Relaxed structures: I4/mcm SrS2(001) on Fm-3m NaBr(100)

1 cell of SrS2(001) on 2 of NaBr(100), with [100] along [001]; the film is strained by −3.5% and −3.5% in the plane and +2.4% along its normal. The learned potential PET-MAD placed the film on the substrate, for up to three pairs of terminations. DFT then relaxed up to 6 Å on each side of the interface, with the rest of the substrate held and the rest of the film rigid, and the same atoms of each slab alone.

The interface (14 Br, 14 Na, 20 S and 10 Sr atoms), relaxed in r2SCAN+rVV10:
58
Lattice="4.165 4.165 0 -4.165 4.165 0 0 0 53.76" pbc="T T F"
Br -2.081 6.242 7.101
Br 2.084 6.242 7.101
Na -4.162 4.162 7.23
Na 0.003 4.162 7.23
Na -2.074 2.085 10.092
Br 0 4.162 10.129
Na -2.074 6.25 10.092
Br 0 8.327 10.129
Na 0 0 13.062
Br -2.083 2.083 13.062
Br 2.083 2.083 13.062
Na 0 4.165 13.062
Br 0 0 16.007
Na -2.082 2.082 16.007
Na 2.083 2.083 16.007
Br 0 4.165 16.007
Na 0 0 18.952
Br -2.082 2.082 18.952
Br 2.083 2.083 18.952
Na 0 4.165 18.952
Na 2.084 2.123 21.924
Br -4.13 4.169 21.892
Br -0.038 4.163 21.898
Na 2.078 6.209 21.92
Na -4.043 4.173 24.78
Na -0.13 4.154 24.795
Br 2.093 2.231 24.901
Br 2.069 6.099 24.893
S -1.063 4.108 27.639
S -3.155 4.208 27.608
Sr 0.011 6.24 29.24
Sr 0.009 2.077 29.337
S 3.144 4.123 31.208
S 1.045 4.191 31.205
S -2.106 3.11 31.283
S -2.037 5.206 31.282
Sr 0.01 2.074 33.175
Sr 0.012 6.239 33.21
S 2.067 3.109 35.145
S -1.025 4.129 35.146
S -3.117 4.185 35.147
S 2.121 5.202 35.149
Sr 0.012 2.074 37.118
Sr 0.01 6.239 37.084
S -2.098 3.109 39.054
S 3.14 4.129 39.055
S 1.048 4.185 39.056
S -2.044 5.202 39.057
Sr 0.01 2.074 40.992
Sr 0.012 6.239 41.027
S -1.025 4.139 42.935
S -3.122 4.176 42.936
S 2.075 3.107 43.002
S 2.114 5.205 43.008
Sr 0.011 2.076 44.943
Sr 0.008 6.239 44.896
S -2.099 3.144 46.618
S -2.048 5.23 46.647

The strained slab of I4/mcm SrS2(001) alone (20 S and 10 Sr atoms), relaxed in r2SCAN+rVV10:
30
Lattice="4.165 4.165 0 -4.165 4.165 0 0 0 33.6" pbc="T T F"
S -0.818 4.074 7.17
S -2.904 4.234 7.436
Sr -0.009 6.216 8.935
Sr 0.007 2.084 9.065
S 3.132 4.107 10.897
S 1.033 4.197 10.932
S -2.12 3.102 11.001
S -2.032 5.198 11.009
Sr 0.011 2.07 12.894
Sr 0.012 6.235 12.928
S 2.067 3.105 14.864
S -1.025 4.125 14.865
S -3.116 4.181 14.866
S 2.122 5.198 14.867
Sr 0.012 2.07 16.837
Sr 0.011 6.235 16.802
S -2.098 3.105 18.773
S 3.14 4.125 18.773
S 1.049 4.181 18.774
S -2.043 5.198 18.776
Sr 0.011 2.07 20.711
Sr 0.012 6.235 20.745
S 2.076 3.103 22.721
S -1.025 4.136 22.653
S -3.121 4.172 22.654
S 2.114 5.202 22.727
Sr 0.008 6.235 24.614
Sr 0.011 2.072 24.662
S -2.099 3.14 26.337
S -2.048 5.226 26.365
